Relaxed structures from a DFT study of interstitial O near the interface of amorphous SiO2 on amorphous InGaZnO4

They can include metastable forms and reference structures, such as a clean host or a free molecule. Learned potentials proposed many of the starting structures, and made any amorphous part.

A periodic cell (Ga20In20O151Si35Zn20), relaxed in r2SCAN:
246
Lattice="11 0 0 0 11 0 0 0 26.3236" pbc="T T T"
O 7.6 9.981 0.131
O 4.749 10.347 0.059
Si 9.264 9.955 0.16
O 6.761 1.877 0.355
O 2.009 2.857 0.517
O 4.603 3.662 0.539
O 1.509 7.421 0.529
Zn 8.828 2.151 0.558
Zn 0.431 5.658 0.617
O 9.764 0.423 0.655
Ga 6.269 0.168 0.752
O 0.577 2.601 0.801
O 2.086 10.598 0.806
In 5.369 5.765 0.911
O 9.515 5.912 0.983
O 6.636 7.428 1.143
O 9.902 8.879 1.19
In 0.637 0.684 1.719
In 8.584 7.386 2.018
Zn 2.967 3.858 2.13
Ga 0.879 8.434 2.059
O 9.136 3.081 2.194
O 1.115 4.776 2.298
O 6.164 10.802 2.509
O 4.34 5.4 2.679
Ga 10.796 3.521 2.829
O 2.616 8.407 2.874
Zn 4.764 9.395 2.86
O 10.812 7.302 3.142
O 0.589 10.076 3.138
O 6.094 2.84 3.155
O 0.515 1.919 3.43
O 3.651 10.849 3.428
Zn 7.921 2.44 3.517
O 3.352 2.726 3.605
Zn 3.642 6.978 3.742
O 8.141 8.505 3.728
Ga 5.572 4.482 3.799
O 7.067 5.604 3.901
Zn 7.455 10.279 3.92
In 5.04 1.249 4.017
Zn 0.745 5.818 4.078
Ga 2.247 9.932 4.093
O 8.618 0.795 4.3
O 5.146 8.144 4.3
O 10.369 4.393 4.521
In 10.666 0.62 4.846
In 9.94 8.181 4.845
O 2.439 6.097 4.952
Zn 6.835 7.341 4.952
Ga 2.574 2.197 5.153
O 6.191 10.89 5.302
O 1.777 0.54 5.407
In 8.43 4.879 5.389
O 4.838 4.627 5.487
O 7.298 3.112 5.613
O 2.622 9.016 5.662
O 10.614 9.8 5.843
O 8.617 6.898 5.891
O 4.276 1.885 5.971
Zn 5.033 9.316 5.971
O 0.214 6.95 6.086
O 1.889 3.53 6.318
Ga 3.196 4.96 6.3
In 7.903 1.203 6.417
O 10.096 1.849 6.43
Zn 10.895 3.623 6.418
Ga 1.923 7.518 6.488
Ga 5.644 3.483 6.758
O 6.229 7.924 6.952
O 9.456 4.735 7.316
In 2.022 10.451 7.258
O 3.05 6.39 7.441
Ga 10.012 6.586 7.504
O 8.207 10.461 7.499
O 4.258 10.123 7.586
Ga 4.512 0.949 7.678
O 6.146 1.807 7.664
O 6.602 4.888 7.689
Zn 10.07 9.776 7.722
O 4.016 3.897 7.915
Ga 7.528 8.8 7.914
O 2.751 1.234 8.24
O 1.566 8.588 8.159
O 9.222 8.073 8.305
Zn 10.351 1.622 8.445
Ga 2.396 3.015 8.434
Zn 5.653 6.582 8.363
O 8.486 2.195 8.528
O 0.349 10.974 8.496
Ga 7.963 4.008 8.634
O 0.557 3.227 8.765
O 0.377 6.123 8.767
In 2.287 6.951 9.389
Ga 6.814 1.457 9.466
O 4.356 7.621 9.495
O 6.849 9.081 9.619
O 5.033 0.693 9.724
Ga 10.778 4.659 9.67
Zn 4.835 4.102 9.847
In 4.766 9.596 9.765
O 6.616 3.295 9.961
O 8.945 4.898 9.95
Zn 0.936 9.65 10
O 3.123 3.038 10.244
O 6.277 6.1 10.433
O 3.478 5.558 10.585
O 2.839 10.11 10.753
O 7.664 0.69 10.916
In 8.361 9.618 10.925
O 10.306 10.331 10.86
In 3.135 1.123 10.957
O 1.381 7.999 11.078
Ga 7.92 5.853 11.226
O 0.539 4.978 11.327
Ga 4.774 6.731 11.318
O 9.769 2.523 11.417
Zn 2.365 4.267 11.531
O 8.955 7.315 11.663
Ga 10.568 0.899 11.829
In 7.741 2.682 11.831
O 1.267 1.599 11.96
O 4.76 8.504 12.04
In 0.131 6.917 12.34
O 5.71 2.524 12.373
Zn 10.579 3.841 12.607
O 7.601 4.664 12.604
In 2.69 8.941 12.723
O 7.571 9.473 12.849
O 3.598 1.114 13.045
O 4.561 5.731 13.081
O 9.918 0.066 13.413
O 2.178 6.879 13.389
Si 5.096 1.541 13.543
O 2.447 4.18 13.466
Ga 5.751 9.202 13.527
O 10.214 5.509 13.623
Zn 8.504 7.892 13.561
O 5.923 0.141 13.663
Zn 7.9 0.225 13.694
O 10.4 8.398 13.697
O 1.362 10.17 13.759
In 5.938 4.225 13.902
Si 3.107 5.638 13.895
In 1.901 2.037 13.981
O 8.213 2.116 14.013
O 10.857 2.698 14.14
Si 10.828 9.895 14.145
O 6.617 7.745 14.398
O 4.071 9.235 14.503
O 5.068 2.535 14.793
Si 9.465 2.563 14.971
Si 9.749 5.468 15.169
O 8.64 6.657 15.4
O 9.092 4.042 15.537
O 3.413 5.672 15.486
O 6.349 5.293 15.55
Si 6.985 6.729 15.62
O 10.364 10.039 15.711
O 2.093 2.036 15.964
O 0.041 5.722 16.091
Si 4.047 9.709 16.069
O 9.723 1.566 16.214
O 5.375 10.605 16.284
O 2.736 10.536 16.498
O 7.894 10.784 16.466
Si 9.499 0.026 16.649
Si 3.579 5.148 17.013
O 6.647 7.413 17.045
Si 2.466 1.023 17.129
O 4.37 3.764 17.067
O 4.209 8.467 17.077
Si 6.511 0.211 17.235
O 6.31 1.811 17.378
O 2.076 5.002 17.629
Si 0.566 5.576 17.598
Si 4.957 2.547 17.921
Si 5.252 7.522 17.865
O 3.787 1.432 17.996
O 4.444 6.134 17.976
O 1.271 0.954 18.219
O 0.546 7.08 18.217
O 9.917 10.8 18.186
O 10.563 4.628 18.458
O 6.482 10.574 18.728
Si 10.912 0.762 19.037
O 10.081 2.135 19.255
O 5.719 8.118 19.31
O 5.354 3.108 19.401
O 2.578 8.215 19.537
Si 10.328 3.651 19.721
Si 1.139 7.474 19.651
Si 5.866 9.643 19.886
O 4.342 10.035 20.302
O 3.126 4.074 20.397
O 0.25 0.108 20.47
O 1.356 6.115 20.485
O 0.147 8.47 20.454
Si 4.705 3.888 20.638
O 9.084 4.175 20.649
O 0.644 3.612 20.65
O 5.293 5.393 20.83
Si 3.318 8.899 20.811
Si 1.778 4.668 21.029
Si 0.592 9.783 21.31
O 6.715 9.774 21.251
O 4.053 7.716 21.662
O 2.168 9.634 21.681
O 4.937 3.046 22.003
Si 5.042 6.482 21.998
Si 8.786 3.995 22.227
O 6.508 7.034 22.357
O 7.515 3.042 22.475
O 1.923 4.854 22.622
O 10.816 9.852 22.708
O 6.05 0.836 22.827
Si 6.727 10.364 22.779
O 10.125 3.456 22.942
O 8.925 8.047 22.903
Si 6.088 2.436 22.954
O 8.497 5.418 23.018
O 8.306 10.606 23.121
Si 7.839 6.907 23.222
O 4.403 5.677 23.279
Si 9.438 9.505 23.427
Si 2.946 5.183 23.81
O 6.059 9.373 23.847
O 0.828 2.38 24.533
O 5.78 2.872 24.486
Si 10.58 3.425 24.499
O 3.066 3.772 24.625
O 2.363 6.422 24.683
O 7.534 6.913 24.825
O 9.746 9.507 25.012
O 3.049 1.025 25.137
O 10.895 4.902 25.137
Si 2.292 2.474 25.204
O 2.807 9.143 25.159
O 9.166 3.081 25.265
In 8.685 5.225 25.586
Si 2.722 7.609 25.737
In 6.147 8.444 25.652
Si 3.155 10.564 25.939
Si 5.93 3.177 26.066
O 4.277 7.287 26.207
O 6.853 4.522 26.294

A periodic cell (Ga20In20O151Si35Zn20, charge -2), relaxed in r2SCAN:
246
Lattice="11 0 0 0 11 0 0 0 26.3236" pbc="T T T"
O 6.949 4.56 0.02
Si 9.287 10.075 0.144
O 7.61 10.034 0.172
O 4.675 10.277 0.183
O 6.696 1.913 0.405
O 1.619 7.418 0.539
O 9.796 0.501 0.638
O 4.682 3.86 0.554
Zn 0.557 5.655 0.624
O 2.508 2.26 0.664
O 1.891 10.364 0.669
Ga 6.238 0.211 0.764
Zn 9.071 2.338 0.816
In 5.524 5.817 1.044
O 10.984 2.809 1.111
O 9.647 5.953 1.056
O 10.003 8.966 1.103
O 6.802 7.459 1.158
In 0.891 1.034 1.57
Zn 2.973 3.764 1.908
Ga 0.944 8.742 1.861
In 8.755 7.505 1.996
O 1.241 4.852 2.283
O 8.909 3.35 2.504
O 6.08 10.85 2.521
O 4.306 5.554 2.682
Zn 4.545 9.558 2.679
Ga 10.751 3.634 2.777
O 2.634 8.612 2.825
O 0.608 10.403 3.047
O 10.929 7.555 3.097
O 6.006 2.896 3.187
O 3.495 0.1 3.286
Zn 7.782 2.437 3.639
O 3.426 3.035 3.641
O 0.7 2.204 3.665
Zn 3.621 7.115 3.676
O 8.164 8.571 3.706
Ga 5.364 4.5 3.813
O 6.916 5.633 3.903
Zn 0.823 5.968 3.886
Zn 7.339 10.298 3.915
In 4.939 1.342 4.026
Ga 2.191 10.11 4.08
O 5.115 8.326 4.174
O 8.558 0.782 4.326
O 10.399 4.629 4.48
In 10.637 0.68 4.721
Zn 6.773 7.401 4.806
In 9.953 8.231 4.837
Ga 2.291 2.363 4.891
O 2.424 6.256 4.948
In 8.4 4.933 5.226
O 6.095 10.991 5.304
O 1.791 0.624 5.412
O 4.806 4.782 5.549
O 2.614 9.121 5.615
O 7.256 3.169 5.677
O 8.597 6.94 5.845
O 10.653 9.878 5.795
O 4.223 2.052 5.948
Zn 4.969 9.381 5.876
O 0.21 7.059 6.126
Ga 3.11 4.997 6.249
O 1.81 3.62 6.257
Zn 10.831 3.713 6.261
In 7.871 1.236 6.426
O 10.085 1.913 6.35
Ga 1.946 7.595 6.427
Ga 5.559 3.504 6.73
O 6.152 7.952 6.821
In 1.96 10.523 7.223
O 9.375 4.762 7.264
O 3.145 6.479 7.394
O 8.149 10.418 7.395
Ga 4.453 0.99 7.495
Ga 9.969 6.598 7.454
O 4.238 10.166 7.546
Zn 10.014 9.813 7.647
O 6.079 1.804 7.701
O 6.442 4.885 7.78
Ga 7.476 8.746 7.827
O 3.922 3.975 7.928
Zn 5.269 6.587 7.984
O 1.603 8.637 8.15
O 2.767 1.25 8.28
Zn 10.351 1.69 8.34
O 9.189 8.09 8.278
O 0.293 0.001 8.46
O 8.455 2.188 8.47
Ga 2.397 3.034 8.479
Ga 7.92 4.018 8.565
O 0.355 6.122 8.731
O 0.566 3.224 8.813
In 2.248 6.976 9.358
Ga 6.758 1.436 9.477
O 4.358 7.616 9.465
O 6.824 9.06 9.539
Ga 10.749 4.667 9.649
In 4.738 9.601 9.676
Zn 4.907 4.211 9.794
O 5.05 0.644 9.852
O 8.911 4.871 9.921
O 6.639 3.263 9.97
Zn 0.941 9.661 9.951
O 3.187 3.062 10.274
O 3.38 5.625 10.588
O 6.192 5.942 10.562
O 2.813 10.102 10.733
In 8.359 9.576 10.806
O 10.305 10.287 10.831
O 7.708 0.673 10.9
In 3.187 1.119 10.931
O 1.345 7.997 11.07
Ga 7.886 5.8 11.221
O 0.502 4.966 11.32
Ga 4.729 6.736 11.294
O 9.79 2.508 11.414
Zn 2.349 4.27 11.51
O 8.944 7.255 11.635
Ga 10.579 0.87 11.771
In 7.761 2.689 11.786
O 1.283 1.552 11.934
O 4.719 8.479 12.046
In 0.116 6.886 12.325
O 5.745 2.498 12.385
Zn 10.578 3.821 12.62
O 7.665 4.629 12.646
In 2.664 8.925 12.681
O 7.528 9.432 12.724
O 3.614 1.098 13.044
O 4.526 5.695 13.091
O 9.922 0.039 13.364
O 2.153 6.865 13.397
Zn 7.899 0.212 13.466
Si 5.113 1.519 13.546
O 2.4 4.163 13.456
Zn 8.48 7.887 13.494
Ga 5.737 9.185 13.497
O 5.932 0.111 13.665
O 10.254 5.482 13.664
O 10.366 8.373 13.67
O 1.352 10.127 13.765
In 1.899 2.012 13.942
In 5.937 4.211 13.868
Si 3.075 5.613 13.893
O 8.213 2.06 13.983
O 10.852 2.654 14.146
Si 10.806 9.868 14.113
O 6.663 7.769 14.399
O 4.075 9.209 14.509
O 5.084 2.518 14.794
Si 9.448 2.505 14.954
Si 9.742 5.416 15.192
O 8.645 6.61 15.431
O 9.067 3.986 15.521
O 6.317 5.306 15.515
O 3.369 5.64 15.492
Si 6.996 6.721 15.61
O 10.33 10.004 15.676
O 2.136 2.029 15.927
Si 4.053 9.69 16.066
O 9.691 1.518 16.212
O 0.012 5.627 16.162
O 5.378 10.588 16.294
O 2.744 10.525 16.495
O 7.894 10.709 16.574
Si 9.494 10.976 16.652
Si 3.583 5.116 17.009
O 6.639 7.4 17.035
Si 2.489 1.024 17.101
O 4.408 3.752 17.059
O 4.2 8.46 17.097
Si 6.501 0.178 17.268
O 6.33 1.786 17.383
O 2.096 4.93 17.654
Si 0.569 5.457 17.651
Si 4.981 2.533 17.917
Si 5.249 7.503 17.863
O 3.803 1.426 17.984
O 4.442 6.115 17.965
O 1.286 0.988 18.182
O 9.991 10.723 18.165
O 0.523 6.944 18.309
O 10.62 4.467 18.518
O 6.397 10.574 18.773
Si 10.972 0.679 19.031
O 10.099 2.007 19.345
O 5.726 8.084 19.311
O 5.379 3.088 19.396
O 2.573 8.023 19.631
Si 1.112 7.326 19.749
Si 10.402 3.515 19.808
Si 5.811 9.604 19.913
O 4.269 9.923 20.319
O 3.189 4.079 20.438
O 0.398 10.976 20.413
O 0.136 8.361 20.518
O 1.274 5.976 20.608
O 0.746 3.439 20.698
Si 4.768 3.858 20.661
O 9.2 4.077 20.75
O 5.384 5.349 20.859
Si 3.32 8.747 20.881
Si 1.816 4.551 21.12
Si 0.622 9.684 21.336
O 6.637 9.758 21.283
O 4.104 7.606 21.735
O 2.172 9.464 21.763
O 5.017 3.002 22.006
Si 5.098 6.375 22.08
Si 8.896 3.93 22.339
O 7.59 3.01 22.543
O 6.543 6.96 22.461
O 1.987 4.708 22.707
O 10.816 9.866 22.697
Si 6.724 10.362 22.808
O 6.065 0.838 22.909
O 8.947 8.046 22.881
Si 6.146 2.441 23.021
O 8.607 5.398 23.024
O 8.318 10.61 23.028
O 10.22 3.373 23.067
O 4.454 5.511 23.311
Si 7.923 6.864 23.264
Si 9.43 9.515 23.406
Si 3.024 4.978 23.908
O 6.109 9.37 23.9
O 5.82 2.945 24.52
Si 10.619 3.367 24.666
O 3.093 3.563 24.698
O 0.831 2.296 24.828
O 2.492 6.22 24.805
O 7.664 6.912 24.865
O 2.992 0.763 24.979
O 9.694 9.567 24.983
O 2.9 8.979 25.081
O 10.95 4.889 25.184
O 9.139 3.105 25.334
Si 2.374 2.254 25.377
In 8.784 5.232 25.692
In 6.244 8.439 25.703
Si 2.841 7.49 25.765
Si 3.106 10.4 25.893
Si 5.982 3.25 26.114
O 4.408 7.261 26.238

A periodic cell (Ga20In20O151Si35Zn20, charge -2), relaxed in r2SCAN:
246
Lattice="11 0 0 0 11 0 0 0 26.3236" pbc="T T T"
O 7.447 9.759 0.043
Si 9.076 10.077 0.154
O 5.924 1.757 0.306
O 4.499 4.094 0.314
O 6.928 4.316 0.319
O 4.446 9.947 0.331
O 2.586 2.37 0.569
O 1.466 7.378 0.557
Zn 0.392 5.714 0.693
O 1.762 10.273 0.72
O 8.761 0.563 0.769
Ga 6.847 0.371 0.897
Zn 9.495 2.319 0.958
In 5.497 5.813 1.006
O 9.51 6.141 0.981
O 9.888 9.144 1.194
O 6.635 7.499 1.273
O 0.167 2.142 1.816
Zn 2.991 3.924 1.846
Ga 0.807 8.825 1.873
In 1.843 1.028 2.029
In 8.625 7.581 2.088
O 1.128 4.828 2.306
Zn 4.667 9.522 2.331
O 9.038 3.469 2.47
O 6.217 10.928 2.537
O 4.319 5.447 2.713
O 2.367 8.478 2.896
Ga 10.824 3.581 3.014
O 10.709 7.612 3.14
O 3.474 10.932 3.062
O 6.032 2.999 3.18
O 0.66 10.486 3.183
O 3.091 2.554 3.291
Zn 3.517 7.07 3.575
In 4.904 1.339 3.747
Zn 7.876 2.643 3.686
Ga 5.592 4.644 3.838
Zn 0.692 6.064 3.933
O 4.995 8.342 3.912
O 8.088 8.656 3.862
O 7.082 5.772 4.007
Ga 2.239 9.964 4.115
Zn 7.295 10.431 4.142
O 8.554 0.909 4.411
O 0.608 2.577 4.398
O 10.255 4.83 4.605
Zn 6.602 7.529 4.683
In 10.699 0.7 4.755
O 2.382 6.222 4.932
Ga 2.419 2.366 5.044
In 9.913 8.338 4.961
O 5.724 10.996 5.292
O 2.02 0.557 5.373
O 4.873 4.845 5.511
In 8.353 5.168 5.609
O 2.749 9.048 5.648
O 4.326 2.223 5.699
O 7.345 3.252 5.66
Zn 4.805 9.237 5.789
O 10.873 9.905 5.843
Zn 10.909 3.671 6.131
Ga 3.19 5.072 6.238
O 0.221 7.124 6.186
O 8.617 7.223 6.28
O 1.974 3.658 6.417
In 8.063 1.37 6.536
O 10.165 1.863 6.497
Ga 1.961 7.603 6.481
O 6.093 7.921 6.647
Ga 5.648 3.565 6.727
O 8.267 10.285 6.921
Ga 4.678 0.864 6.976
In 2.078 10.553 7.264
O 9.518 4.835 7.401
O 3.195 6.506 7.4
Ga 7.623 8.641 7.538
O 4.319 10.133 7.533
O 6.154 1.764 7.64
O 6.687 4.985 7.623
Ga 10.109 6.723 7.647
Zn 10.095 9.957 7.659
O 4.147 4.027 7.924
O 3.05 1.3 7.998
Zn 5.367 6.612 7.99
O 1.68 8.654 8.171
Ga 2.56 3.014 8.359
O 0.427 0.069 8.498
Zn 10.473 1.764 8.472
O 8.519 2.203 8.54
O 9.347 8.268 8.52
Ga 8.012 4.052 8.618
O 0.467 6.164 8.838
O 0.728 3.229 8.852
O 6.924 9.14 9.227
In 2.37 7.004 9.403
Ga 6.744 1.448 9.531
O 4.457 7.619 9.458
In 4.855 9.622 9.587
Ga 10.867 4.641 9.666
Zn 4.91 4.173 9.83
O 6.662 3.319 9.913
O 5.167 0.602 10.045
O 9.018 4.83 9.996
Zn 1.028 9.661 9.966
O 3.245 3.009 10.207
O 6.343 6.053 10.524
In 8.536 9.226 10.547
O 3.515 5.58 10.574
O 2.891 10.091 10.696
O 10.345 10.253 10.755
O 7.824 0.743 10.916
In 3.285 1.094 10.956
O 1.439 7.993 11.096
Ga 7.989 5.814 11.244
O 9.917 2.518 11.343
O 0.627 4.95 11.333
Ga 4.839 6.718 11.307
Zn 2.449 4.212 11.482
O 9.095 7.247 11.571
Ga 10.629 0.837 11.697
In 7.872 2.764 11.742
O 1.355 1.488 11.923
O 4.754 8.437 12.053
O 5.819 2.522 12.358
In 0.234 6.85 12.352
O 7.522 9.322 12.426
Zn 10.719 3.78 12.611
O 7.712 4.662 12.651
In 2.733 8.933 12.685
Zn 7.937 0.193 12.946
O 3.707 1.1 13.064
O 4.601 5.665 13.079
O 9.956 0.003 13.272
O 2.481 4.12 13.431
O 2.226 6.836 13.39
Zn 8.55 7.977 13.421
Ga 5.811 9.193 13.434
Si 5.232 1.507 13.519
O 6.047 0.085 13.57
O 10.291 5.452 13.629
O 10.43 8.359 13.642
O 8.272 2.008 13.828
O 1.393 10.134 13.771
In 1.942 1.928 13.939
In 6.021 4.193 13.892
Si 3.144 5.576 13.871
O 10.9 2.603 14.129
Si 10.833 9.871 14.075
O 6.818 7.89 14.423
O 4.131 9.235 14.478
O 5.241 2.471 14.796
Si 9.448 2.449 14.859
Si 9.761 5.36 15.152
O 9.041 3.936 15.411
O 8.712 6.578 15.45
O 6.325 5.403 15.47
O 3.404 5.621 15.473
Si 7.077 6.777 15.609
O 10.307 9.996 15.619
O 2.161 2.011 15.926
Si 4.091 9.708 16.039
O 9.643 1.492 16.148
O 0.042 5.495 16.124
O 5.387 10.644 16.261
O 2.769 10.514 16.5
Si 9.478 10.956 16.616
O 7.89 10.662 16.654
O 4.451 3.752 17.027
Si 3.62 5.116 16.992
O 6.699 7.421 17.05
Si 2.511 1.014 17.11
O 4.259 8.471 17.059
Si 6.495 0.184 17.284
O 6.363 1.796 17.411
O 2.137 4.926 17.648
Si 0.589 5.392 17.621
Si 5.29 7.513 17.849
Si 5.004 2.542 17.911
O 4.481 6.122 17.939
O 3.825 1.436 17.983
O 10.041 10.708 18.108
O 1.318 0.99 18.208
O 0.479 6.888 18.257
O 10.659 4.397 18.505
O 6.298 10.59 18.786
Si 10.98 0.655 19.016
O 5.704 8.095 19.318
O 10.089 1.969 19.352
O 5.369 3.122 19.388
O 2.492 7.984 19.613
Si 1.034 7.279 19.708
Si 10.408 3.476 19.808
Si 5.719 9.617 19.924
O 4.161 9.891 20.311
O 3.171 4.101 20.449
O 0.354 10.921 20.4
O 0.035 8.302 20.47
O 1.193 5.931 20.572
O 0.743 3.381 20.715
Si 4.751 3.872 20.657
O 9.226 4.087 20.753
O 5.371 5.357 20.879
Si 3.224 8.706 20.874
Si 1.779 4.535 21.115
Si 0.512 9.613 21.313
O 6.514 9.819 21.309
O 4.031 7.58 21.721
O 2.054 9.378 21.768
O 5 2.996 21.988
Si 5.043 6.376 22.095
Si 8.855 3.93 22.325
O 7.59 2.943 22.454
O 6.479 6.982 22.494
O 10.651 9.787 22.644
O 1.914 4.725 22.7
Si 6.565 10.352 22.862
O 5.991 0.866 23.023
Si 6.136 2.468 23.009
O 10.149 3.37 23.114
O 8.505 5.362 23.053
O 8.162 10.532 23.131
O 4.379 5.507 23.315
O 8.852 7.988 23.255
Si 7.778 6.789 23.413
Si 9.34 9.521 23.51
Si 2.984 4.876 23.896
O 5.866 9.348 23.887
O 5.932 3.158 24.457
O 3.085 3.359 24.49
Si 10.575 3.35 24.689
O 0.767 2.272 24.901
O 2.402 6.016 24.901
O 2.876 0.599 25.044
O 7.351 6.683 24.972
O 2.692 8.83 25.047
O 9.764 9.854 25.042
Si 2.349 2.147 25.322
O 10.845 4.847 25.282
O 9.185 2.988 25.486
In 5.908 8.465 25.736
In 8.633 5.104 25.814
Si 2.68 7.36 25.78
Si 2.966 10.201 25.929
Si 5.791 3.252 26.081
O 4.239 7.178 26.28

A periodic cell (Ga20In20O151Si35Zn20, charge -1, net moment 1 μB), relaxed in r2SCAN:
246
Lattice="11 0 0 0 11 0 0 0 26.3236" pbc="T T T"
O 6.991 4.54 0.092
O 4.726 10.276 0.12
O 7.581 9.938 0.174
O 6.658 1.89 0.437
O 4.702 3.877 0.521
O 1.588 7.494 0.541
Zn 0.518 5.781 0.615
Ga 6.273 0.172 0.738
Zn 9.346 2.135 0.687
O 2.457 2.507 0.666
O 2.06 10.43 0.807
In 5.512 5.823 0.986
O 9.62 6.071 1.003
O 6.764 7.463 1.147
O 10.007 9.173 1.167
O 0.242 2.293 1.371
In 8.74 7.631 1.931
Ga 0.96 8.835 1.876
Zn 3.092 3.943 1.952
In 1.844 1.091 2.188
O 1.184 4.806 2.237
O 9.129 3.153 2.308
O 6.053 10.81 2.511
O 4.347 5.463 2.702
Zn 4.578 9.44 2.688
Ga 10.873 3.538 2.867
O 2.672 8.521 2.866
O 10.945 7.578 3.075
O 6.026 2.883 3.192
O 0.721 10.382 3.153
O 3.475 10.982 3.306
O 3.217 2.587 3.395
Zn 7.851 2.449 3.49
Zn 3.646 7.039 3.748
O 8.171 8.58 3.705
Ga 5.564 4.541 3.816
O 0.718 2.228 3.942
O 7.031 5.654 3.917
Zn 0.795 5.972 3.867
Zn 7.366 10.306 3.899
In 4.985 1.265 3.999
O 5.141 8.256 4.223
Ga 2.229 9.925 4.207
O 8.58 0.809 4.275
O 10.378 4.597 4.469
In 10.652 0.61 4.766
In 9.954 8.194 4.827
O 2.413 6.152 4.939
Zn 6.827 7.421 4.861
Ga 2.397 2.246 5.062
In 8.431 4.95 5.343
O 6.118 10.944 5.295
O 1.822 0.489 5.473
O 4.781 4.642 5.477
O 7.286 3.179 5.62
O 2.697 8.985 5.706
O 10.649 9.815 5.818
O 4.171 1.952 5.884
O 8.587 6.967 5.879
Zn 4.995 9.32 5.946
O 0.191 7.002 6.117
Zn 10.861 3.655 6.243
O 1.858 3.567 6.345
Ga 3.147 4.981 6.285
In 7.894 1.252 6.387
O 10.079 1.869 6.383
Ga 1.905 7.519 6.495
Ga 5.632 3.543 6.749
O 6.189 7.945 6.919
O 9.439 4.76 7.288
In 2.004 10.466 7.303
O 8.185 10.466 7.409
Ga 4.46 1.001 7.543
O 3.021 6.389 7.451
Ga 9.996 6.61 7.51
O 6.09 1.841 7.625
O 4.256 10.169 7.571
O 6.577 4.931 7.697
Zn 10.046 9.811 7.676
O 4.006 3.912 7.911
Ga 7.513 8.811 7.854
O 1.563 8.606 8.186
O 2.753 1.256 8.261
Zn 5.632 6.613 8.345
O 9.204 8.106 8.305
Zn 10.344 1.67 8.378
Ga 2.374 3.038 8.414
O 8.448 2.204 8.482
O 0.309 10.995 8.5
Ga 7.959 4.027 8.591
O 0.549 3.222 8.808
O 0.351 6.146 8.789
Ga 6.767 1.474 9.439
In 2.275 6.958 9.398
O 4.346 7.64 9.487
O 6.834 9.1 9.564
Ga 10.769 4.662 9.669
In 4.752 9.627 9.71
O 5.027 0.706 9.751
Zn 4.819 4.111 9.821
O 6.604 3.31 9.941
O 8.933 4.884 9.938
Zn 0.918 9.645 9.995
O 3.113 3.058 10.239
O 6.274 6.119 10.435
O 3.466 5.577 10.59
O 2.825 10.113 10.734
O 7.67 0.703 10.87
In 3.139 1.131 10.922
In 8.346 9.625 10.865
O 10.298 10.31 10.869
O 1.375 7.997 11.093
Ga 7.916 5.845 11.213
O 0.526 4.975 11.335
Ga 4.769 6.741 11.312
O 9.771 2.519 11.422
Zn 2.357 4.27 11.528
O 8.964 7.292 11.657
Ga 10.569 0.891 11.812
In 7.74 2.687 11.793
O 1.267 1.585 11.956
O 4.748 8.498 12.043
In 0.127 6.902 12.346
O 5.721 2.514 12.366
Zn 10.581 3.828 12.62
O 7.604 4.656 12.594
In 2.686 8.936 12.705
O 7.555 9.467 12.791
O 3.599 1.106 13.026
O 4.558 5.719 13.082
O 9.918 0.059 13.404
O 2.175 6.867 13.398
Si 5.096 1.532 13.529
O 2.441 4.166 13.463
Zn 8.499 7.9 13.53
Ga 5.748 9.197 13.515
Zn 7.899 0.221 13.62
O 10.228 5.493 13.649
O 5.922 0.13 13.659
O 10.39 8.39 13.692
O 1.361 10.158 13.755
In 5.941 4.214 13.888
Si 3.105 5.623 13.895
In 1.901 2.013 13.973
O 8.208 2.1 13.995
Si 10.823 9.887 14.134
O 10.854 2.677 14.151
O 6.653 7.765 14.404
O 4.072 9.209 14.501
O 5.058 2.527 14.778
Si 9.452 2.535 14.967
Si 9.748 5.439 15.189
O 8.652 6.637 15.424
O 9.072 4.014 15.532
O 6.343 5.301 15.527
O 3.411 5.643 15.488
Si 7 6.727 15.62
O 10.362 10.024 15.699
O 2.073 1.992 15.964
O 0.033 5.653 16.132
Si 4.047 9.677 16.067
O 9.695 1.538 16.215
O 5.372 10.576 16.276
O 2.734 10.5 16.495
O 7.889 10.734 16.491
Si 9.491 10.995 16.648
Si 3.592 5.113 17.011
O 6.648 7.399 17.047
Si 2.46 0.983 17.129
O 4.398 3.737 17.064
O 4.208 8.441 17.082
Si 6.503 0.173 17.239
O 6.312 1.776 17.365
O 2.097 4.936 17.635
Si 0.576 5.481 17.63
Si 4.963 2.512 17.919
Si 5.254 7.497 17.87
O 3.786 1.405 17.982
O 4.45 6.107 17.97
O 1.28 0.894 18.236
O 9.928 10.737 18.174
O 0.537 6.971 18.278
O 10.604 4.503 18.488
O 6.439 10.55 18.735
Si 10.925 0.666 19.055
O 10.096 2.033 19.303
O 5.718 8.089 19.317
O 5.364 3.05 19.402
O 2.57 8.12 19.569
Si 1.149 7.352 19.709
Si 10.37 3.544 19.768
Si 5.834 9.617 19.899
O 4.299 9.972 20.304
O 3.151 3.927 20.493
O 1.404 5.989 20.524
O 0.152 8.334 20.52
O 0.252 10.971 20.468
O 0.687 3.49 20.692
Si 4.745 3.809 20.669
O 9.152 4.083 20.707
O 5.265 5.343 20.804
Si 3.308 8.818 20.84
Si 1.808 4.548 21.108
O 6.669 9.789 21.261
Si 0.585 9.668 21.35
O 4.048 7.644 21.689
O 2.161 9.543 21.717
O 5.075 2.997 22.022
Si 5.022 6.394 22.01
Si 8.875 3.903 22.294
O 6.487 6.941 22.352
O 7.649 2.891 22.52
O 1.931 4.759 22.698
O 8.895 7.93 22.742
O 10.806 9.742 22.744
Si 6.723 10.325 22.811
O 6.081 0.804 22.969
Si 6.189 2.408 23.031
O 10.23 3.434 23.029
O 8.497 5.326 23.015
O 8.316 10.497 23.105
Si 7.835 6.807 23.188
O 4.405 5.56 23.275
Si 9.398 9.339 23.385
O 6.04 9.307 23.838
Si 2.985 5.037 23.884
O 5.898 2.974 24.519
Si 10.646 3.474 24.606
O 3.101 3.623 24.672
O 0.831 2.397 24.827
O 2.463 6.281 24.794
O 7.553 6.87 24.791
O 9.573 9.127 24.97
O 3.001 0.851 25.073
O 2.857 9.045 25.089
O 10.981 4.978 25.169
Si 2.356 2.344 25.375
O 9.229 3.206 25.383
In 8.76 5.285 25.665
In 6.207 8.429 25.656
Si 2.806 7.547 25.754
Si 3.144 10.441 25.912
Si 6.024 3.242 26.12
O 9.663 0.519 26.195
O 4.359 7.295 26.257
Si 9.26 10.021 26.295
